Relaxed structures: Fm-3m Au(100) on Fm-3m TiN(100)

1 cell of Au(100) on 1 of TiN(100), with [01-1] along [011]; the film is strained by +2.9% and +2.9% in the plane and −5.5% along its normal. The learned potential PET-MAD placed the film on the substrate, for up to three pairs of terminations. DFT then relaxed up to 6 Å on each side of the interface, with the rest of the substrate held and the rest of the film rigid, and the same atoms of each slab alone.

The interface (Au6N6Ti6), relaxed in r2SCAN+rVV10:
18
Lattice="2.9929 0 0 0 2.9929 0 0 0 38.4" pbc="T T F"
N 0.001 2.993 7.649
Ti 1.496 1.494 7.832
N 1.496 1.495 9.813
Ti 2.991 2.991 9.833
Ti 1.494 1.496 11.913
N 2.992 2.992 11.942
Ti 2.991 0 14.046
N 1.495 1.495 14.01
Ti 1.497 1.495 16.12
N 2.992 0 16.188
N 1.49 1.502 18.211
Ti 0.007 2.983 18.24
Au 2.615 0.423 20.965
Au 1.1 1.939 22.914
Au 2.588 0.451 24.849
Au 1.089 1.949 26.796
Au 2.586 0.449 28.762
Au 1.092 1.947 30.687

The strained slab of Fm-3m Au(100) alone (Au6), relaxed in r2SCAN+rVV10:
6
Lattice="2.9929 0 0 0 2.9929 0 0 0 23.04" pbc="T T F"
Au 2.583 0.452 6.738
Au 1.085 1.948 8.619
Au 2.581 0.453 10.562
Au 1.085 1.949 12.499
Au 2.582 0.449 14.466
Au 1.089 1.947 16.39
